Relaxed structures: P-3m1 Ag2F(10-10) on I4/mmm Nd2O2Te(103)

6 cells of Ag2F(10-10) on 3 of Nd2O2Te(103), with [1-210] along [3-1-1]; the film is strained by +4.3% and +1.1% in the plane and −3.0% along its normal. The learned potential PET-MAD placed the film on the substrate, for up to three pairs of terminations. DFT then relaxed up to 6 Å on each side of the interface, with the rest of the substrate held and the rest of the film rigid, and the same atoms of each slab alone.

The interface (60 Ag, 30 F, 42 Nd, 42 O and 21 Te atoms), relaxed in r2SCAN+rVV10:
195
Lattice="2.0228 8.8423 0 -12.1368 0 0 0 0 46.08" pbc="T T F"
O -10.112 3.983 6.827
O -6.066 3.983 6.827
O -2.021 3.983 6.827
Nd -10.116 1.726 7.541
Nd -6.07 1.726 7.541
Nd -2.024 1.726 7.541
Nd -8.095 4.866 7.548
Nd -4.05 4.866 7.548
Nd -0.004 4.866 7.548
Te -10.12 7.786 7.524
Te -6.074 7.786 7.524
Te -2.028 7.786 7.524
O -8.091 2.642 8.303
O -4.046 2.642 8.303
O 0 2.642 8.303
O -10.113 1.303 9.815
O -6.067 1.303 9.815
O -2.022 1.303 9.815
Nd -8.093 7.848 10.444
Nd -4.047 7.848 10.444
Nd -0.002 7.848 10.444
Te -10.113 5.015 10.51
Te -6.068 5.015 10.51
Te -2.022 5.015 10.51
Nd -8.091 2.17 10.664
Nd -4.046 2.17 10.664
Nd 0 2.17 10.664
O -10.114 8.751 11.3
O -6.068 8.751 11.3
O -2.023 8.751 11.3
O -8.091 7.379 12.818
O -4.046 7.379 12.818
O 0 7.379 12.818
Nd -8.091 5.143 13.49
Nd -4.046 5.143 13.49
Nd 0 5.143 13.49
Te -10.114 2.264 13.554
Te -6.068 2.264 13.554
Te -2.023 2.264 13.554
Nd -10.114 8.226 13.618
Nd -6.068 8.226 13.618
Nd -2.023 8.226 13.618
O -10.114 5.99 14.29
O -6.068 5.99 14.29
O -2.023 5.99 14.29
O -8.091 4.602 15.761
O -4.046 4.602 15.761
O 0 4.602 15.761
Nd -8.091 2.367 16.433
Nd -4.046 2.367 16.433
Nd 0 2.367 16.433
Te -8.091 8.329 16.497
Te -4.046 8.329 16.497
Te 0 8.329 16.497
Nd -10.114 5.45 16.561
Nd -6.068 5.45 16.561
Nd -2.023 5.45 16.561
O -10.114 3.214 17.232
O -6.068 3.214 17.232
O -2.023 3.214 17.232
O -8.091 1.826 18.703
O -4.046 1.826 18.703
O 0 1.826 18.703
Te -8.091 5.553 19.439
Te -4.046 5.553 19.439
Te 0 5.553 19.439
Nd -10.114 8.432 19.375
Nd -6.068 8.432 19.375
Nd -2.023 8.432 19.375
Nd -10.114 2.673 19.503
Nd -6.068 2.673 19.503
Nd -2.023 2.673 19.503
O -10.114 0.438 20.175
O -6.068 0.438 20.175
O -2.023 0.438 20.175
O -2.024 7.92 21.644
O -10.099 7.901 21.674
O -6.075 7.907 21.655
Te -8.082 2.775 22.393
Te -4.024 2.83 22.351
Nd -10.105 5.645 22.357
Nd -6.05 5.66 22.381
Nd -2.045 5.703 22.359
Nd -0.004 8.737 22.431
Nd -8.07 8.755 22.439
Te 0.012 2.654 22.517
Nd -4.055 8.779 22.46
O -8.102 6.545 23.202
O 0.025 6.534 23.176
O -4.056 6.577 23.177
O -2.052 5.148 24.546
O -10.098 5.041 24.551
O -6.042 5.058 24.566
Te -3.986 0.22 25.142
Nd -2.064 2.985 25.206
Te -8.174 0.059 25.341
Nd -10.153 2.921 25.477
Nd -8.115 5.907 25.461
Nd 0.023 5.95 25.504
Nd -5.97 2.978 25.556
Nd -4.037 6.01 25.555
O -0.095 3.703 26.011
O -8.09 3.682 26.188
O -3.928 3.803 26.238
Te -10.107 8.794 26.163
F -6.18 5.542 27.033
F -10.276 5.572 27.113
F -1.75 5.8 27.122
F -4.122 7.105 27.629
Ag -1.803 8.046 27.631
F -10.46 2.514 27.746
Ag -8.079 1.423 27.809
F -5.909 2.418 27.833
Ag -1.794 0.9 27.99
Ag -6.436 7.611 27.988
Ag -0.537 3.372 28.205
Ag -7.696 4.313 28.337
Ag -3.266 3.75 28.447
Ag -8.821 8.696 28.751
Ag -4.38 1.278 29.302
Ag -9.73 5.806 29.317
Ag -3.159 7.011 29.707
Ag -9.518 2.792 29.807
Ag -8.478 0.322 30.347
Ag -1.421 4.949 30.345
Ag -7.274 6.375 30.311
Ag -0.673 8.111 30.254
Ag -1.93 2.197 30.399
F -4.966 4.244 30.366
F -0.509 0.149 30.754
F -6.287 1.356 30.801
F 0.39 3.153 30.782
Ag -7.104 3.55 30.799
F 0.622 6.164 30.765
F -5.156 7.237 30.964
Ag -10.8 1.164 31.845
Ag -4.292 2.604 31.934
Ag -9.49 7.167 31.879
Ag -10.045 4.298 31.976
Ag -3.732 5.543 31.968
Ag -2.998 8.569 31.97
Ag -1.253 6.573 32.749
Ag -2.541 0.669 32.817
Ag -8.398 2.114 32.792
Ag -1.89 3.645 32.844
Ag -7.006 8.055 32.837
Ag -7.67 5.217 32.896
F -6.964 0.284 33.559
F -0.559 1.758 33.559
F -6.29 3.232 33.559
F 0.116 4.705 33.559
F -5.615 6.179 33.559
F 0.79 7.653 33.559
Ag -4.901 1.242 34.402
Ag -10.633 2.716 34.402
Ag -4.227 4.189 34.402
Ag -9.959 5.663 34.402
Ag -3.553 7.137 34.402
Ag -9.284 8.611 34.402
Ag -8.793 0.735 35.289
Ag -2.388 2.208 35.289
Ag -8.119 3.682 35.289
Ag -1.713 5.156 35.289
Ag -7.445 6.63 35.289
Ag -1.039 8.103 35.289
F -1.24 0.361 36.308
F -6.971 1.835 36.308
F -0.566 3.308 36.308
F -6.297 4.782 36.308
F 0.108 6.256 36.308
F -5.623 7.729 36.308
Ag -11.185 1.304 36.747
Ag -4.78 2.778 36.747
Ag -10.511 4.252 36.747
Ag -4.106 5.725 36.747
Ag -9.837 7.199 36.747
Ag -3.431 8.673 36.747
Ag -3.247 0.838 38.069
Ag -8.979 2.312 38.069
Ag -2.573 3.785 38.069
Ag -8.304 5.259 38.069
Ag -1.899 6.733 38.069
Ag -7.63 8.207 38.069
Ag -0.105 0.015 38.942
Ag -5.836 1.489 38.942
Ag 0.569 2.963 38.942
Ag -5.162 4.437 38.942
Ag 1.243 5.91 38.942
Ag -4.488 7.384 38.942
F -7.894 0.442 39.138
F -1.489 1.915 39.138
F -7.22 3.389 39.138
F -0.815 4.863 39.138
F -6.546 6.337 39.138
F -0.14 7.81 39.138

The strained slab of P-3m1 Ag2F(10-10) alone (60 Ag and 30 F atoms), relaxed in r2SCAN+rVV10:
90
Lattice="2.0228 8.8423 0 -12.1368 0 0 0 0 25.6" pbc="T T F"
F -11.599 1.425 7.285
F -5.178 2.895 7.283
F -10.916 4.372 7.277
F -4.511 5.846 7.29
F -10.243 7.319 7.279
F -3.844 8.794 7.289
Ag -1.528 0.374 7.484
Ag -7.251 1.86 7.486
Ag -0.849 3.331 7.486
Ag -6.577 4.795 7.486
Ag -0.174 6.272 7.484
Ag -5.91 7.745 7.485
Ag -4.095 1.044 8.345
Ag -9.826 2.519 8.333
Ag -3.419 3.995 8.348
Ag -9.148 5.468 8.33
Ag -2.744 6.943 8.339
Ag -8.48 8.416 8.342
Ag -8.306 0.574 9.685
Ag -1.896 2.044 9.688
Ag -7.637 3.523 9.688
Ag -1.223 4.996 9.691
Ag -6.959 6.466 9.687
Ag -0.55 7.939 9.69
F -0.401 0.083 10.075
F -6.137 1.559 10.079
F 0.275 3.031 10.075
F -5.46 4.505 10.076
F 0.95 5.977 10.073
F -4.788 7.453 10.079
Ag -10.709 1.175 11.056
Ag -4.304 2.648 11.053
Ag -10.037 4.123 11.059
Ag -3.63 5.597 11.055
Ag -9.36 7.07 11.056
Ag -2.956 8.544 11.054
Ag -2.572 0.669 12.054
Ag -8.302 2.143 12.053
Ag -1.899 3.617 12.054
Ag -7.628 5.09 12.055
Ag -1.224 6.565 12.056
Ag -6.954 8.038 12.053
F -6.943 0.256 12.758
F -0.538 1.73 12.758
F -6.269 3.204 12.758
F 0.137 4.678 12.758
F -5.594 6.151 12.758
F 0.811 7.625 12.758
Ag -4.88 1.214 13.601
Ag -10.612 2.688 13.601
Ag -4.206 4.162 13.601
Ag -9.937 5.635 13.601
Ag -3.532 7.109 13.601
Ag -9.263 8.583 13.601
Ag -8.772 0.707 14.488
Ag -2.367 2.18 14.488
Ag -8.098 3.654 14.488
Ag -1.692 5.128 14.488
Ag -7.424 6.602 14.488
Ag -1.018 8.075 14.488
F -1.219 0.333 15.506
F -6.95 1.806 15.506
F -0.545 3.28 15.506
F -6.276 4.754 15.506
F 0.129 6.228 15.506
F -5.602 7.701 15.506
Ag -11.164 1.276 15.946
Ag -4.759 2.75 15.946
Ag -10.49 4.224 15.946
Ag -4.084 5.697 15.946
Ag -9.816 7.171 15.946
Ag -3.41 8.645 15.946
Ag -3.226 0.81 17.268
Ag -8.957 2.284 17.268
Ag -2.552 3.757 17.268
Ag -8.283 5.231 17.268
Ag -1.878 6.705 17.268
Ag -7.609 8.178 17.268
Ag -5.815 1.461 18.141
Ag 0.59 2.935 18.141
Ag -5.141 4.409 18.141
Ag 1.264 5.882 18.141
Ag -4.467 7.356 18.141
Ag 1.939 8.83 18.141
F -7.873 0.414 18.337
F -1.468 1.887 18.337
F -7.199 3.361 18.337
F -0.794 4.835 18.337
F -6.525 6.309 18.337
F -0.12 7.782 18.337
